Relaxed structures from a DFT study of these cases, among others:
- the reaction Ga(acac)2* + F* + Sn(acac)2(g) → Ga(acac)3* + SnF(acac)(g) at a top Ga atom (originally bonded to 5 F) on GaF3(01-12) at its fivefold site
- the reaction Ga(acac)2* + F* + Hacac(g) → Ga(acac)3* + HF(g) at a top Ga atom (originally bonded to 5 F) on GaF3(01-12) at its fivefold site
- the etch reaction GaF3(s) + 3 Hacac(g) → Ga(acac)3(g) + 3 HF(g) of bulk GaF3 (R-3c)
- the vacancy left by removing a top Ga atom (originally bonded to 5 F) and 3 F on GaF3(01-12) at its fivefold site
- the reaction Ga* + 3 F* + 3 Hacac(g) → Ga vacancy + Ga(acac)3(g) + 3 HF(g) at a top Ga atom (originally bonded to 5 F) on GaF3(01-12) at its fivefold site
- the reaction Ga* + 3 F* → Ga vacancy + GaF3(g) at a top Ga atom (originally bonded to 5 F) on GaF3(01-12) at its fivefold site
- the reaction Ga(acac)3* → Ga vacancy + Ga(acac)3(g) at a top Ga atom (originally bonded to 5 F) on GaF3(01-12) at its fivefold site
- the reaction Ga* + 3 F* + 3 Sn(acac)2(g) → Ga vacancy + Ga(acac)3(g) + 3 SnF(acac)(g) at a top Ga atom (originally bonded to 5 F) on GaF3(01-12) at its fivefold site

They can include metastable forms and reference structures, such as a clean host or a free molecule. Learned potentials proposed many of the starting structures, and made any amorphous part.

A slab (C15F141Ga48H21O6), relaxed in r2SCAN+rVV10 with the first 56 atoms held:
231
Lattice="14.2072 0 0 0.9766 14.1736 0 0 0 30" pbc="T T F"
F 6.819 0.623 6
F 13.922 0.623 6
F 3.511 4.167 6.001
F 10.614 4.166 6
F 7.306 7.71 6
F 14.411 7.71 6
F 3.999 11.253 6
F 11.103 11.253 6
F 2.131 0.551 7.268
F 9.235 0.551 7.268
F 4.355 1.89 7.332
F 11.459 1.89 7.331
F 5.927 4.095 7.269
F 13.031 4.095 7.268
F 1.047 5.433 7.332
F 8.151 5.433 7.331
F 2.62 7.638 7.269
F 9.723 7.638 7.268
F 4.843 8.977 7.332
F 11.947 8.977 7.331
F 6.415 11.182 7.269
F 13.519 11.181 7.269
F 1.536 12.52 7.332
F 8.639 12.52 7.331
Ga 0.254 0.226 7.605
Ga 7.357 0.226 7.605
Ga 4.05 3.77 7.606
Ga 11.153 3.77 7.605
Ga 0.742 7.313 7.606
Ga 7.846 7.313 7.605
Ga 4.538 10.857 7.606
Ga 11.642 10.857 7.605
Ga 3.792 0.278 8.02
Ga 10.896 0.278 8.02
Ga 0.484 3.821 8.02
Ga 7.588 3.821 8.02
Ga 4.28 7.365 8.02
Ga 11.384 7.365 8.02
Ga 0.973 10.908 8.02
Ga 8.076 10.908 8.02
F 7.137 2.047 8.249
F 14.241 2.047 8.249
F 2.252 3.317 8.225
F 9.355 3.317 8.225
F 3.829 5.591 8.25
F 10.933 5.591 8.249
F 6.048 6.86 8.226
F 13.151 6.86 8.225
F 7.626 9.134 8.249
F 14.729 9.134 8.25
F 2.74 10.403 8.226
F 9.844 10.403 8.225
F 4.318 12.678 8.249
F 11.421 12.678 8.249
F 6.536 13.947 8.225
F 13.639 13.947 8.225
F 4.585 3.439 9.462
F 11.681 3.42 9.455
F 1.223 7.028 9.513
F 8.358 6.973 9.459
F 5.077 10.54 9.46
F 12.139 10.556 9.487
F 1.771 14.082 9.46
F 8.86 14.075 9.469
F 3.431 0.887 9.713
F 10.511 0.875 9.71
F 7.215 4.415 9.716
F 14.304 4.408 9.708
F 3.922 7.985 9.698
F 10.964 7.954 9.696
F 7.717 11.522 9.713
F 14.833 11.516 9.713
F 12.88 0.876 10.844
F 2.475 4.409 10.85
F 11.896 5.763 10.841
F 13.324 7.965 10.809
F 1.565 9.353 10.818
F 5.782 0.892 10.871
F 1.012 2.245 10.889
F 8.119 2.237 10.886
F 9.568 4.41 10.856
F 4.838 5.778 10.88
F 6.25 7.957 10.88
F 8.593 9.335 10.855
F 2.967 11.548 10.882
F 10.063 11.535 10.92
F 5.316 12.885 10.87
F 12.397 12.866 10.901
Ga 0.474 0.449 11.207
Ga 7.582 0.459 11.219
Ga 4.275 4.015 11.205
Ga 11.383 3.998 11.194
Ga 8.065 7.551 11.197
Ga 4.758 11.104 11.202
Ga 0.936 7.601 11.333
Ga 11.872 11.08 11.276
Ga 11.628 7.554 11.446
Ga 4.037 0.477 11.479
Ga 11.136 0.464 11.462
Ga 0.722 4.03 11.468
Ga 7.829 4.014 11.48
Ga 4.484 7.564 11.464
Ga 1.229 11.054 11.5
Ga 8.318 11.103 11.478
F 2.231 0.073 11.836
F 10.85 2.295 11.835
F 6.02 3.6 11.844
F 13.119 3.588 11.849
F 2.73 7.087 11.796
F 9.803 7.133 11.814
F 4.231 9.403 11.828
F 11.279 9.369 11.808
F 6.505 10.703 11.834
F 13.629 10.652 11.811
F 0.932 12.909 11.828
F 9.326 0.065 11.852
F 3.759 2.305 11.854
F 0.415 5.811 11.857
F 7.544 5.838 11.855
F 8.022 12.936 11.86
F 0.107 1.123 12.97
F 7.208 1.103 13.003
F 3.894 4.644 12.996
F 10.984 4.625 12.973
F 0.629 8.226 12.965
F 7.7 8.206 12.957
F 4.409 11.778 12.976
F 11.572 11.69 13.064
F 4.593 0.138 13.245
F 11.702 0.165 13.217
F 8.384 3.648 13.241
F 1.316 3.706 13.243
F 12.126 7.095 13.185
F 8.821 10.755 13.247
F 4.947 7.23 13.252
F 1.819 10.687 13.275
F 12.359 9.449 14.206
F 13.978 11.65 14.334
F 2.11 13.051 14.251
F 6.311 4.532 14.442
F 5.273 9.523 14.374
F 2.52 1.021 14.466
F 9.592 1.039 14.482
F 4.869 2.439 14.509
F 11.955 2.44 14.531
F 13.414 4.512 14.503
F 8.694 5.946 14.473
F 10.085 8.067 14.472
F 6.773 11.623 14.527
Ga 0.719 0.618 14.613
Ga 11.579 4.25 14.637
Ga 8.287 7.752 14.617
Ga 4.964 11.333 14.642
F 9.125 13.065 14.563
Ga 7.789 0.693 14.676
Ga 4.503 4.242 14.654
F 1.578 5.974 14.843
F 2.875 8.144 14.805
Ga 12.162 11.223 14.79
Ga 11.974 7.777 14.979
Ga 11.398 0.639 15.055
Ga 4.298 0.669 15.1
Ga 1.02 4.192 15.068
Ga 8.1 4.209 15.085
Ga 4.697 7.806 15.077
Ga 1.477 11.297 15.07
Ga 8.586 11.258 15.108
F 6.622 7.268 15.232
F 13.824 7.469 15.233
F 10.392 10.837 15.349
F 6.149 0.26 15.412
F 13.28 0.26 15.355
F 0.609 2.329 15.394
F 9.956 3.799 15.409
F 11.509 5.898 15.433
F 8.097 9.395 15.448
F 3.358 10.888 15.417
F 4.827 12.999 15.448
F 11.913 13.012 15.36
F 7.649 2.363 15.467
F 2.883 3.808 15.459
F 4.436 5.909 15.453
Ga 1.339 7.544 15.995
O 1.18 9.592 16.308
O 12.934 10.641 16.391
F 1.391 12.337 16.51
F 11.591 8.21 16.648
F 11.104 1.121 16.725
F 3.945 1.224 16.726
F 7.735 4.779 16.706
O 5.071 8.601 16.742
H 12.866 2.719 16.823
O 0.59 4.723 16.807
F 8.237 11.725 16.768
O 2.875 7.135 17.056
C 13.812 4.483 17.61
C 1.158 9.978 17.602
C 13.107 10.979 17.591
O 14.556 7.393 17.694
H 3.27 9.725 17.724
C 13.3 3.09 17.753
C 5.427 8.023 17.842
H 7.528 8.002 17.937
H 14.132 2.416 17.974
C 3.439 6.573 18.049
H 11.09 11.531 17.974
H 12.241 12.861 17.966
H 2.718 4.591 18.096
H 6.828 9.585 18.225
C 14.298 10.574 18.225
C 12.096 11.821 18.284
C 13.269 5.495 18.382
C 13.652 6.852 18.4
C 6.702 8.522 18.434
C 2.411 9.786 18.385
H 12.542 3.012 18.526
C 4.707 7.009 18.463
C 2.781 5.448 18.772
H 12.254 8.361 18.821
H 1.756 5.707 19.038
H 2.353 8.855 18.955
H 12.478 5.216 19.062
H 2.537 10.604 19.093
H 5.141 6.55 19.34
H 14.445 10.874 19.254
C 12.96 7.745 19.384
H 12.197 11.774 19.366
H 6.77 8.321 19.501
H 3.342 5.161 19.657
H 13.683 8.41 19.855
H 12.418 7.18 20.138

A slab (C15F141Ga48H21O6), relaxed in r2SCAN+rVV10 with the first 56 atoms held:
231
Lattice="14.2072 0 0 0.9766 14.1736 0 0 0 30" pbc="T T F"
F 6.819 0.623 6
F 13.922 0.623 6
F 3.511 4.167 6.001
F 10.614 4.166 6
F 7.306 7.71 6
F 14.411 7.71 6
F 3.999 11.253 6
F 11.103 11.253 6
F 2.131 0.551 7.268
F 9.235 0.551 7.268
F 4.355 1.89 7.332
F 11.459 1.89 7.331
F 5.927 4.095 7.269
F 13.031 4.095 7.268
F 1.047 5.433 7.332
F 8.151 5.433 7.331
F 2.62 7.638 7.269
F 9.723 7.638 7.268
F 4.843 8.977 7.332
F 11.947 8.977 7.331
F 6.415 11.182 7.269
F 13.519 11.181 7.269
F 1.536 12.52 7.332
F 8.639 12.52 7.331
Ga 0.254 0.226 7.605
Ga 7.357 0.226 7.605
Ga 4.05 3.77 7.606
Ga 11.153 3.77 7.605
Ga 0.742 7.313 7.606
Ga 7.846 7.313 7.605
Ga 4.538 10.857 7.606
Ga 11.642 10.857 7.605
Ga 3.792 0.278 8.02
Ga 10.896 0.278 8.02
Ga 0.484 3.821 8.02
Ga 7.588 3.821 8.02
Ga 4.28 7.365 8.02
Ga 11.384 7.365 8.02
Ga 0.973 10.908 8.02
Ga 8.076 10.908 8.02
F 7.137 2.047 8.249
F 14.241 2.047 8.249
F 2.252 3.317 8.225
F 9.355 3.317 8.225
F 3.829 5.591 8.25
F 10.933 5.591 8.249
F 6.048 6.86 8.226
F 13.151 6.86 8.225
F 7.626 9.134 8.249
F 14.729 9.134 8.25
F 2.74 10.403 8.226
F 9.844 10.403 8.225
F 4.318 12.678 8.249
F 11.421 12.678 8.249
F 6.536 13.947 8.225
F 13.639 13.947 8.225
F 4.585 3.439 9.462
F 11.681 3.421 9.455
F 1.223 7.028 9.514
F 8.358 6.974 9.459
F 5.077 10.54 9.459
F 12.139 10.556 9.487
F 1.771 14.082 9.46
F 8.86 14.075 9.469
F 3.431 0.887 9.713
F 10.511 0.875 9.711
F 7.215 4.415 9.716
F 14.304 4.409 9.708
F 3.923 7.985 9.699
F 10.965 7.954 9.696
F 7.717 11.522 9.713
F 14.832 11.516 9.713
F 12.88 0.875 10.844
F 2.475 4.409 10.85
F 11.896 5.763 10.841
F 13.324 7.965 10.809
F 1.565 9.354 10.818
F 5.782 0.893 10.87
F 1.012 2.245 10.889
F 8.119 2.237 10.886
F 9.568 4.411 10.856
F 4.838 5.778 10.88
F 6.25 7.957 10.88
F 8.593 9.335 10.856
F 2.966 11.548 10.881
F 10.062 11.535 10.92
F 5.316 12.885 10.869
F 12.397 12.866 10.901
Ga 0.474 0.449 11.207
Ga 7.582 0.459 11.218
Ga 4.275 4.015 11.204
Ga 11.383 3.998 11.195
Ga 8.065 7.551 11.197
Ga 4.757 11.104 11.202
Ga 0.935 7.601 11.333
Ga 11.872 11.08 11.276
Ga 11.627 7.554 11.447
Ga 4.037 0.477 11.478
Ga 11.136 0.464 11.462
Ga 0.722 4.031 11.468
Ga 7.829 4.014 11.48
Ga 4.484 7.564 11.464
Ga 1.229 11.055 11.5
Ga 8.318 11.103 11.478
F 2.231 0.073 11.836
F 10.85 2.295 11.835
F 6.02 3.6 11.844
F 13.119 3.588 11.849
F 2.73 7.087 11.797
F 9.803 7.133 11.815
F 4.23 9.404 11.828
F 11.279 9.369 11.807
F 6.504 10.703 11.834
F 13.629 10.652 11.811
F 0.932 12.909 11.829
F 9.325 0.065 11.852
F 3.759 2.306 11.854
F 0.415 5.811 11.857
F 7.544 5.838 11.855
F 8.022 12.936 11.86
F 0.107 1.123 12.97
F 7.208 1.103 13.002
F 3.893 4.645 12.996
F 10.984 4.625 12.974
F 0.629 8.226 12.965
F 7.7 8.205 12.958
F 4.409 11.78 12.975
F 11.571 11.691 13.063
F 4.593 0.139 13.244
F 11.701 0.165 13.218
F 8.384 3.649 13.241
F 1.316 3.706 13.243
F 12.126 7.095 13.185
F 8.82 10.755 13.247
F 4.947 7.231 13.252
F 1.819 10.688 13.275
F 12.358 9.449 14.205
F 13.978 11.651 14.331
F 2.11 13.051 14.255
F 6.311 4.533 14.44
F 5.273 9.524 14.369
F 2.52 1.023 14.462
F 9.592 1.037 14.483
F 4.869 2.441 14.511
F 11.955 2.44 14.53
F 13.414 4.513 14.503
F 8.691 5.946 14.475
F 10.084 8.066 14.472
F 6.773 11.624 14.529
Ga 0.719 0.62 14.612
Ga 11.579 4.25 14.638
Ga 8.286 7.753 14.618
Ga 4.963 11.333 14.64
F 9.125 13.065 14.562
Ga 7.788 0.693 14.675
Ga 4.504 4.244 14.653
F 1.576 5.975 14.845
F 2.875 8.144 14.802
Ga 12.162 11.224 14.788
Ga 11.974 7.778 14.979
Ga 11.399 0.639 15.055
Ga 4.297 0.67 15.099
Ga 1.02 4.193 15.067
Ga 8.1 4.209 15.085
Ga 4.696 7.809 15.077
Ga 1.476 11.298 15.068
Ga 8.586 11.259 15.109
F 6.621 7.273 15.237
F 13.823 7.471 15.236
F 10.392 10.838 15.349
F 6.148 0.261 15.412
F 13.28 0.26 15.355
F 0.61 2.33 15.394
F 9.956 3.8 15.41
F 11.51 5.899 15.434
F 8.098 9.396 15.449
F 3.358 10.888 15.415
F 4.826 13 15.446
F 11.914 13.012 15.362
F 7.649 2.363 15.467
F 2.883 3.81 15.459
F 4.437 5.911 15.452
Ga 1.339 7.546 15.997
O 1.182 9.589 16.31
O 12.941 10.641 16.386
F 1.389 12.33 16.512
F 11.59 8.213 16.648
F 11.105 1.124 16.725
F 3.94 1.222 16.725
F 7.732 4.774 16.707
O 5.065 8.615 16.739
H 12.862 2.715 16.83
O 0.59 4.72 16.808
F 8.238 11.727 16.769
O 2.878 7.136 17.054
C 13.816 4.477 17.613
C 1.158 9.977 17.604
C 13.101 10.962 17.592
O 14.56 7.386 17.697
H 3.274 9.784 17.725
C 13.306 3.084 17.757
C 5.419 8.045 17.844
H 7.522 8.137 17.914
H 14.139 2.41 17.968
C 3.449 6.57 18.04
H 11.074 11.464 17.983
H 12.19 12.822 17.975
H 2.738 4.585 18.068
C 14.293 10.563 18.227
H 6.74 9.653 18.299
C 12.072 11.779 18.291
C 13.274 5.489 18.387
C 13.656 6.846 18.404
C 2.413 9.795 18.386
H 12.554 3.004 18.537
C 4.712 7.018 18.458
C 6.674 8.575 18.45
C 2.801 5.434 18.753
H 12.266 8.363 18.82
H 2.385 8.84 18.917
H 1.777 5.684 19.029
H 12.484 5.209 19.068
H 2.513 10.588 19.125
H 5.148 6.561 19.334
H 14.435 10.859 19.258
C 12.964 7.74 19.386
H 12.177 11.731 19.373
H 6.766 8.322 19.504
H 3.37 5.139 19.631
H 13.688 8.398 19.865
H 12.411 7.177 20.134

A slab (C15F141Ga48H21O6), relaxed in r2SCAN+rVV10 with the first 56 atoms held:
231
Lattice="14.2072 0 0 0.9766 14.1736 0 0 0 30" pbc="T T F"
F 6.819 0.623 6
F 13.922 0.623 6
F 3.511 4.167 6.001
F 10.614 4.166 6
F 7.306 7.71 6
F 14.411 7.71 6
F 3.999 11.253 6
F 11.103 11.253 6
F 2.131 0.551 7.268
F 9.235 0.551 7.268
F 4.355 1.89 7.332
F 11.459 1.89 7.331
F 5.927 4.095 7.269
F 13.031 4.095 7.268
F 1.047 5.433 7.332
F 8.151 5.433 7.331
F 2.62 7.638 7.269
F 9.723 7.638 7.268
F 4.843 8.977 7.332
F 11.947 8.977 7.331
F 6.415 11.182 7.269
F 13.519 11.181 7.269
F 1.536 12.52 7.332
F 8.639 12.52 7.331
Ga 0.254 0.226 7.605
Ga 7.357 0.226 7.605
Ga 4.05 3.77 7.606
Ga 11.153 3.77 7.605
Ga 0.742 7.313 7.606
Ga 7.846 7.313 7.605
Ga 4.538 10.857 7.606
Ga 11.642 10.857 7.605
Ga 3.792 0.278 8.02
Ga 10.896 0.278 8.02
Ga 0.484 3.821 8.02
Ga 7.588 3.821 8.02
Ga 4.28 7.365 8.02
Ga 11.384 7.365 8.02
Ga 0.973 10.908 8.02
Ga 8.076 10.908 8.02
F 7.137 2.047 8.249
F 14.241 2.047 8.249
F 2.252 3.317 8.225
F 9.355 3.317 8.225
F 3.829 5.591 8.25
F 10.933 5.591 8.249
F 6.048 6.86 8.226
F 13.151 6.86 8.225
F 7.626 9.134 8.249
F 14.729 9.134 8.25
F 2.74 10.403 8.226
F 9.844 10.403 8.225
F 4.318 12.678 8.249
F 11.421 12.678 8.249
F 6.536 13.947 8.225
F 13.639 13.947 8.225
F 4.585 3.439 9.462
F 11.681 3.42 9.455
F 1.223 7.028 9.514
F 8.358 6.973 9.459
F 5.077 10.54 9.459
F 12.139 10.556 9.487
F 1.771 14.082 9.46
F 8.86 14.075 9.469
F 3.431 0.887 9.713
F 10.511 0.875 9.71
F 7.215 4.415 9.715
F 14.304 4.409 9.708
F 3.923 7.984 9.699
F 10.965 7.954 9.696
F 7.718 11.522 9.713
F 14.832 11.516 9.713
F 12.88 0.876 10.844
F 11.896 5.763 10.841
F 13.324 7.965 10.81
F 1.565 9.354 10.818
F 5.782 0.893 10.87
F 1.013 2.246 10.89
F 8.119 2.237 10.886
F 2.475 4.409 10.85
F 9.568 4.41 10.855
F 4.838 5.778 10.88
F 6.25 7.957 10.88
F 8.593 9.335 10.855
F 2.967 11.549 10.881
F 10.063 11.535 10.92
F 5.316 12.885 10.869
F 12.397 12.866 10.9
Ga 0.474 0.45 11.208
Ga 7.582 0.459 11.218
Ga 4.275 4.016 11.205
Ga 11.383 3.998 11.194
Ga 8.065 7.551 11.197
Ga 4.758 11.105 11.202
Ga 0.935 7.602 11.334
Ga 11.873 11.08 11.276
Ga 11.628 7.554 11.447
Ga 4.037 0.477 11.479
Ga 11.136 0.464 11.462
Ga 0.721 4.031 11.468
Ga 7.829 4.014 11.48
Ga 4.484 7.564 11.464
Ga 1.229 11.055 11.5
Ga 8.318 11.103 11.478
F 2.231 0.073 11.836
F 10.85 2.295 11.835
F 6.02 3.6 11.844
F 13.119 3.588 11.849
F 2.73 7.087 11.797
F 9.803 7.133 11.815
F 4.23 9.404 11.827
F 11.279 9.369 11.808
F 6.505 10.703 11.834
F 13.629 10.652 11.811
F 0.931 12.91 11.828
F 9.325 0.065 11.852
F 3.759 2.306 11.854
F 0.415 5.812 11.857
F 7.544 5.838 11.855
F 8.022 12.936 11.86
F 0.108 1.125 12.97
F 7.208 1.103 13.002
F 3.893 4.645 12.996
F 10.983 4.626 12.972
F 0.629 8.225 12.967
F 7.7 8.206 12.957
F 4.41 11.78 12.975
F 11.572 11.69 13.064
F 4.593 0.14 13.245
F 11.702 0.163 13.217
F 8.384 3.649 13.242
F 1.316 3.708 13.244
F 12.126 7.095 13.186
F 8.821 10.755 13.246
F 4.947 7.232 13.253
F 1.82 10.689 13.273
F 12.36 9.448 14.207
F 2.109 13.054 14.248
F 13.979 11.65 14.335
F 6.31 4.533 14.441
F 5.275 9.525 14.371
F 2.52 1.023 14.463
F 9.591 1.037 14.481
F 4.868 2.441 14.512
F 11.952 2.438 14.524
F 13.412 4.511 14.5
F 8.692 5.946 14.475
F 10.085 8.066 14.471
F 6.775 11.625 14.527
Ga 0.72 0.621 14.613
Ga 11.578 4.249 14.636
Ga 8.286 7.752 14.617
Ga 4.966 11.333 14.64
F 9.125 13.064 14.562
Ga 7.788 0.693 14.675
Ga 4.502 4.244 14.654
F 1.578 5.979 14.841
F 2.875 8.149 14.802
Ga 12.162 11.222 14.789
Ga 11.973 7.777 14.98
Ga 11.397 0.638 15.054
Ga 4.297 0.67 15.1
Ga 1.019 4.197 15.068
Ga 8.099 4.208 15.085
Ga 4.696 7.809 15.079
Ga 1.479 11.3 15.068
Ga 8.587 11.258 15.108
F 6.621 7.271 15.235
F 13.823 7.47 15.239
F 10.392 10.836 15.348
F 6.148 0.261 15.412
F 13.28 0.264 15.355
F 0.613 2.332 15.397
F 9.955 3.799 15.41
F 11.508 5.896 15.433
F 8.098 9.395 15.448
F 3.36 10.889 15.413
F 4.827 13 15.447
F 11.915 13.011 15.361
F 7.649 2.363 15.467
F 2.882 3.814 15.461
F 4.437 5.912 15.45
Ga 1.341 7.551 15.992
O 1.183 9.599 16.305
O 12.933 10.64 16.392
F 1.396 12.343 16.506
F 11.588 8.209 16.649
F 11.103 1.12 16.724
F 3.94 1.221 16.727
F 7.732 4.776 16.706
O 5.068 8.612 16.74
H 12.871 2.75 16.757
O 0.583 4.733 16.806
F 8.239 11.726 16.768
O 2.88 7.136 17.049
C 13.786 4.508 17.59
C 1.163 9.989 17.6
C 13.111 10.987 17.588
C 13.242 3.125 17.711
O 14.569 7.406 17.7
H 3.28 9.797 17.716
C 5.423 8.037 17.842
H 7.525 8.105 17.907
H 11.1 11.582 17.949
H 14.047 2.441 17.993
C 3.445 6.573 18.041
H 12.284 12.882 17.986
H 2.712 4.594 18.082
C 14.303 10.585 18.222
H 6.763 9.631 18.291
C 12.107 11.841 18.279
H 12.434 3.064 18.434
C 13.252 5.523 18.364
C 13.655 6.873 18.398
C 6.685 8.555 18.444
C 2.419 9.803 18.378
C 4.71 7.014 18.458
C 2.787 5.447 18.762
H 12.271 8.393 18.825
H 2.392 8.846 18.904
H 12.446 5.251 19.03
H 1.766 5.711 19.038
H 2.52 10.592 19.121
H 14.451 10.89 19.249
H 5.144 6.557 19.335
C 12.97 7.767 19.386
H 12.19 11.771 19.362
H 6.778 8.303 19.498
H 3.353 5.152 19.641
H 13.698 8.421 19.863
H 12.419 7.203 20.134

A slab (C15F141Ga48H21O6), relaxed in r2SCAN+rVV10 with the first 56 atoms held:
231
Lattice="14.2072 0 0 0.9766 14.1736 0 0 0 30" pbc="T T F"
F 6.819 0.623 6
F 13.922 0.623 6
F 3.511 4.167 6.001
F 10.614 4.166 6
F 7.306 7.71 6
F 14.411 7.71 6
F 3.999 11.253 6
F 11.103 11.253 6
F 2.131 0.551 7.268
F 9.235 0.551 7.268
F 4.355 1.89 7.332
F 11.459 1.89 7.331
F 5.927 4.095 7.269
F 13.031 4.095 7.268
F 1.047 5.433 7.332
F 8.151 5.433 7.331
F 2.62 7.638 7.269
F 9.723 7.638 7.268
F 4.843 8.977 7.332
F 11.947 8.977 7.331
F 6.415 11.182 7.269
F 13.519 11.181 7.269
F 1.536 12.52 7.332
F 8.639 12.52 7.331
Ga 0.254 0.226 7.605
Ga 7.357 0.226 7.605
Ga 4.05 3.77 7.606
Ga 11.153 3.77 7.605
Ga 0.742 7.313 7.606
Ga 7.846 7.313 7.605
Ga 4.538 10.857 7.606
Ga 11.642 10.857 7.605
Ga 3.792 0.278 8.02
Ga 10.896 0.278 8.02
Ga 0.484 3.821 8.02
Ga 7.588 3.821 8.02
Ga 4.28 7.365 8.02
Ga 11.384 7.365 8.02
Ga 0.973 10.908 8.02
Ga 8.076 10.908 8.02
F 7.137 2.047 8.249
F 14.241 2.047 8.249
F 2.252 3.317 8.225
F 9.355 3.317 8.225
F 3.829 5.591 8.25
F 10.933 5.591 8.249
F 6.048 6.86 8.226
F 13.151 6.86 8.225
F 7.626 9.134 8.249
F 14.729 9.134 8.25
F 2.74 10.403 8.226
F 9.844 10.403 8.225
F 4.318 12.678 8.249
F 11.421 12.678 8.249
F 6.536 13.947 8.225
F 13.639 13.947 8.225
F 4.6 3.439 9.458
F 11.644 3.455 9.502
F 1.238 7.018 9.502
F 8.343 6.982 9.471
F 5.075 10.54 9.463
F 12.129 10.558 9.49
F 1.78 14.07 9.451
F 8.85 14.074 9.471
F 3.428 0.885 9.714
F 10.51 0.859 9.713
F 7.235 4.415 9.721
F 14.286 4.467 9.673
F 10.962 7.931 9.703
F 3.947 7.978 9.71
F 7.712 11.515 9.715
F 14.811 11.562 9.688
F 1.574 9.37 10.749
F 12.883 0.863 10.837
F 1.029 2.237 10.804
F 2.495 4.417 10.795
F 13.328 7.941 10.78
F 5.774 0.889 10.884
F 8.112 2.233 10.887
F 11.901 5.743 10.905
F 4.85 5.785 10.913
F 6.246 7.963 10.93
F 8.584 9.333 10.869
F 10.054 11.535 10.931
F 2.972 11.563 10.856
F 5.303 12.887 10.894
F 12.395 12.851 10.901
F 9.587 4.421 10.956
Ga 0.473 0.463 11.187
Ga 7.583 0.455 11.223
Ga 4.285 4.02 11.196
Ga 8.069 7.546 11.221
Ga 4.754 11.101 11.204
Ga 11.398 3.985 11.31
Ga 0.938 7.609 11.3
Ga 11.861 11.074 11.293
Ga 0.731 4.03 11.374
Ga 1.216 11.064 11.427
Ga 11.134 0.445 11.465
Ga 4.03 0.484 11.48
Ga 7.834 4.012 11.489
Ga 11.631 7.544 11.455
Ga 4.485 7.569 11.5
Ga 8.312 11.1 11.485
F 10.844 2.255 11.847
F 13.179 3.529 11.799
F 6.016 3.598 11.846
F 2.73 7.085 11.784
F 9.801 7.135 11.836
F 11.277 9.363 11.799
F 13.635 10.647 11.78
F 6.495 10.7 11.841
F 0.949 12.925 11.828
F 9.319 0.047 11.854
F 2.219 0.102 11.85
F 3.757 2.314 11.852
F 0.472 5.792 11.873
F 7.528 5.836 11.863
F 4.224 9.411 11.858
F 8.006 12.933 11.858
F 0.666 8.29 12.902
F 7.191 1.091 13.006
F 0.111 1.191 12.958
F 3.885 4.638 13.001
F 7.708 8.204 12.985
F 4.396 11.748 12.997
F 1.419 3.576 13.097
F 11.154 4.495 13.131
F 11.57 11.658 13.086
F 11.725 0.103 13.203
F 8.351 3.625 13.243
F 12.153 7.151 13.175
F 1.831 10.758 13.195
F 4.523 0.138 13.271
F 4.865 7.275 13.329
F 8.806 10.757 13.26
F 12.351 9.458 14.236
F 13.96 11.701 14.246
F 13.534 4.574 14.344
F 2.157 13.199 14.258
F 12.02 2.346 14.433
F 9.592 1.025 14.473
F 2.487 1.137 14.548
F 4.873 2.417 14.519
F 6.305 4.527 14.471
F 8.669 5.951 14.473
F 6.731 11.619 14.52
F 9.115 13.061 14.545
Ga 0.693 0.781 14.622
Ga 4.505 4.208 14.648
F 10.085 8.101 14.58
F 5.234 9.504 14.648
Ga 7.791 0.688 14.676
Ga 8.295 7.76 14.65
Ga 4.93 11.323 14.676
Ga 1.04 4.147 14.809
Ga 12.164 11.211 14.842
Ga 11.714 4.158 14.921
Ga 1.486 11.543 14.867
Ga 11.414 0.645 15.027
F 1.602 5.849 14.971
Ga 12.035 7.76 15.008
Ga 4.297 0.655 15.122
Ga 8.123 4.201 15.075
F 13.915 7.515 15.129
F 2.832 8.032 15.094
Ga 8.57 11.263 15.115
F 6.609 7.268 15.248
Ga 4.669 7.739 15.204
F 11.456 5.967 15.324
F 3.243 10.894 15.337
F 11.937 13.015 15.344
F 6.136 0.233 15.399
F 13.342 0.256 15.383
F 2.829 3.737 15.401
F 9.921 3.734 15.361
F 10.382 10.858 15.396
F 7.626 2.346 15.477
F 0.542 2.482 15.481
F 4.379 5.827 15.5
F 8.06 9.416 15.461
F 4.763 12.994 15.469
Ga 1.226 7.32 16.234
O 13.043 10.662 16.403
F 1.297 12.098 16.511
O 12.463 3.922 16.628
F 11.12 1.056 16.714
F 7.763 4.766 16.712
F 11.786 8.184 16.708
F 8.191 11.782 16.75
F 3.962 1.215 16.751
O 0.965 9.086 16.831
O 4.968 8.215 16.988
O 14.305 5.97 17.121
O 2.69 6.855 17.383
C 13.077 10.939 17.641
C 12.008 4.229 17.789
H 9.892 4.31 17.813
H 10.553 2.679 17.868
H 7.464 7.039 17.867
C 5.402 7.435 17.928
H 11.04 11.489 17.88
H 12.166 12.838 17.868
C 1.003 9.71 17.969
H 1.783 4.586 18.141
C 3.371 6.035 18.072
C 10.692 3.693 18.238
H 3.423 3.9 18.156
H 7.07 8.735 18.213
H 2.993 10.28 18.234
C 12.023 11.814 18.228
C 13.709 5.988 18.26
C 6.788 7.703 18.418
C 14.152 10.484 18.426
C 2.795 4.722 18.509
C 4.68 6.369 18.454
C 12.71 5.089 18.635
H 2.69 8.654 18.794
C 2.266 9.656 18.765
H 13.546 7.99 18.889
H 5.187 5.718 19.154
C 14.042 7.075 19.227
H 0.909 7.262 19.249
H 10.604 3.734 19.322
H 12.054 11.813 19.315
H 14.237 10.898 19.421
H 6.9 7.471 19.476
H 2.793 4.663 19.601
H 12.299 5.229 19.624
H 2.134 10.055 19.768
H 13.69 6.847 20.23
